Relaxed crystal structures

Eu2HOBr (Cmme), relaxed in r2SCAN:
{"group": "Cmme", "cell": {"a": 5.791, "b": 12.901, "c": 5.612}, "sites": [["Eu", "8m", 0, 0.0943, 0.2321], ["O", "4a", 0.25, 0, 0], ["H", "4b", 0.25, 0, 0.5], ["Br", "4g", 0, 0.25, 0.7515]]}

EuCO3 (Pmmn), relaxed in r2SCAN:
{"group": "Pmmn", "origin": 2, "cell": {"a": 4.951, "b": 5.219, "c": 4.446}, "sites": [["Eu", "2b", 0.25, 0.75, 0.6162], ["C", "2a", 0.25, 0.25, -0.0038], ["O", "2a", 0.25, 0.25, 0.7053], ["O", "4e", 0.25, 0.4642, 0.1388]]}

Eu2(SO4)F2 (C2), relaxed in r2SCAN:
{"group": "C2", "cell": {"a": 14.914, "b": 4.251, "c": 4.234, "beta": 97.25}, "sites": [["Eu", "4c", 0.1564, 0.665, 0.7139], ["F", "4c", 0.2485, 0.1621, 0.7437], ["S", "2a", 0, 0.0248, 0], ["O", "4c", 0.0566, 0.2135, 0.8114], ["O", "4c", 0.062, 0.8183, 0.2101]]}

EuAlO2F (P4/mmm), relaxed in r2SCAN:
{"group": "P4/mmm", "cell": {"a": 3.783, "c": 3.821}, "sites": [["Eu", "1d", 0.5, 0.5, 0.5], ["Al", "1a", 0, 0, 0], ["O", "2f", 0, 0.5, 0], ["F", "1b", 0, 0, 0.5]]}

EuCO3 (P21/m), relaxed in r2SCAN:
{"group": "P2_1/m", "cell": {"a": 4.3, "b": 5.06, "c": 6.371, "beta": 108.35}, "sites": [["Eu", "2e", 0.1088, 0.75, 0.272], ["C", "2e", 0.4985, 0.25, 0.2544], ["O", "2e", 0.1947, 0.25, 0.1334], ["O", "4f", 0.6453, 0.4705, 0.3208]]}

Eu3(PO4)2 (P-3m1), relaxed in r2SCAN:
{"group": "P-3m1", "cell": {"a": 5.412, "c": 6.964}, "sites": [["Eu", "1a", 0, 0, 0], ["Eu", "2d", "1/3", "2/3", 0.6419], ["P", "2d", "1/3", "2/3", 0.203], ["O", "2d", "1/3", "2/3", 0.9837], ["O", "6i", 0.1805, 0.8195, 0.2861]]}

Eu3(PO4)2 (P-3), relaxed in r2SCAN:
{"group": "P-3", "cell": {"a": 6.015, "c": 6.915}, "sites": [["Eu", "1a", 0, 0, 0], ["Eu", "2d", "1/3", "2/3", 0.8039], ["P", "2d", "1/3", "2/3", 0.2516], ["O", "2d", "1/3", "2/3", 0.4686], ["O", "6g", 0.2943, 0.4101, 0.1647]]}
